Relaxed point defects in Ag3SbS4 (Pmn21)

Each is one defect in a periodic cell, named by the atoms that it adds and removes. Nearby atoms may have rearranged, and its site needn't be the most stable one. Unless it was free, the lattice is the bulk crystal's, which may come from another functional.

Sb in place of one S atom (Ag18S23Sb7, charge -1), loosely relaxed in r2SCAN:
48
Lattice="0 7.105 -6.7625 8.0631 0 -6.7625 -8.0631 -7.105 -6.7625" pbc="T T T"
Sb -0.017 -1.218 -17.139
Ag 1.957 2.509 -17.131
S 0.049 0.984 -16.277
Ag -2.213 -2.44 -14.003
Ag 0.3 0.895 -13.71
Ag 6.019 4.869 -13.71
Sb 4.089 1.339 -13.631
Ag 0.113 -5.71 -13.36
Sb -4.22 1.28 -13.385
Sb 0.14 -1.748 -12.993
S -1.919 2.016 -12.885
S -2.244 -4.71 -12.773
S 1.619 -3.783 -12.769
S -3.898 -1.066 -12.786
S 2.137 2.421 -12.799
Ag -1.963 2.18 -10.404
Ag -6.038 -5.1 -10.299
Ag 1.921 2.153 -10.306
Ag 6.212 2.242 -10.315
Ag -1.983 -4.735 -10.208
Sb 0.007 -1.289 -10.206
Ag -3.988 -1.077 -10.225
Ag 3.964 -1.063 -10.103
Ag 3.853 6.089 -10.055
S -6.184 -2.523 -9.73
S 6.052 4.74 -9.738
S -2.025 4.647 -9.455
S 1.876 4.617 -9.412
S -1.958 -2.356 -9.292
S -0.051 0.922 -9.303
S -4.086 1.329 -9.255
S 1.936 -2.312 -9.201
S 4.056 1.333 -9.189
S -3.984 -5.825 -9.075
Ag -5.277 -1.847 -7.573
Ag 2.126 4.806 -6.869
Ag -2.168 -2.685 -6.787
Sb 3.96 1.199 -6.807
Ag 1.989 -2.158 -6.71
Ag -0.021 0.955 -6.742
S 2 2.333 -6.051
S -2.032 2.448 -6.089
S 0.024 6.011 -5.986
S 4.054 -0.994 -5.9
S -3.806 -0.835 -5.912
S -0.166 -1.364 -5.749
Sb -0.062 -1.309 -3.379
S -0.029 0.889 -2.479

Sb in place of one Ag atom (Ag17S24Sb7, charge +2), relaxed in r2SCAN:
48
Lattice="0 7.105 -6.7625 8.0631 0 -6.7625 -8.0631 -7.105 -6.7625" pbc="T T T"
Sb -0.005 -1.413 -17.022
Sb 1.746 2.393 -17.039
S -1.979 -2.451 -16.249
S -0.12 0.781 -15.98
Ag -2.09 -2.366 -13.738
Ag 2.048 -2.244 -13.742
Sb -3.923 1.176 -13.704
Ag 6.019 4.775 -13.726
Ag -0.001 -6.06 -13.585
Sb 3.966 1.282 -13.539
Ag 0.026 1.038 -13.366
S -2.07 2.402 -12.885
S -2.058 -4.739 -12.836
S -3.986 -0.987 -12.78
S 2.037 2.453 -12.815
S -0.017 -1.375 -12.577
Ag -6.055 -4.91 -10.364
Ag -1.868 2.325 -10.377
Ag -1.86 -4.788 -10.31
Ag 6.149 2.247 -10.333
Ag 1.919 2.269 -10.276
Sb -0.062 -1.197 -10.217
Ag -4.093 -1.019 -10.227
Ag 4.129 -1.019 -10.199
Ag 4.01 6.011 -10.205
S -6.082 -2.449 -9.468
S -1.978 -2.37 -9.467
S -1.934 4.707 -9.47
S 1.954 4.698 -9.477
S -3.956 -5.824 -9.296
S 1.999 -2.219 -9.315
S -0.058 0.979 -9.311
S -4.136 1.444 -9.303
S 4.03 1.324 -9.231
Ag -2.118 -2.298 -6.953
Ag 2.08 4.833 -6.979
Sb 4.049 1.248 -6.856
Ag 2.088 -2.181 -6.763
Ag 0.049 1.103 -6.707
S -5.907 -4.75 -6.199
S -2.114 2.372 -6.112
S 2.121 2.424 -6.09
S -4.052 -0.952 -6.013
S 4.126 -0.955 -5.991
S 0.02 5.792 -5.855
S -0.071 -1.289 -5.844
Sb 0.017 -1.256 -3.471
S 0.016 0.956 -2.618
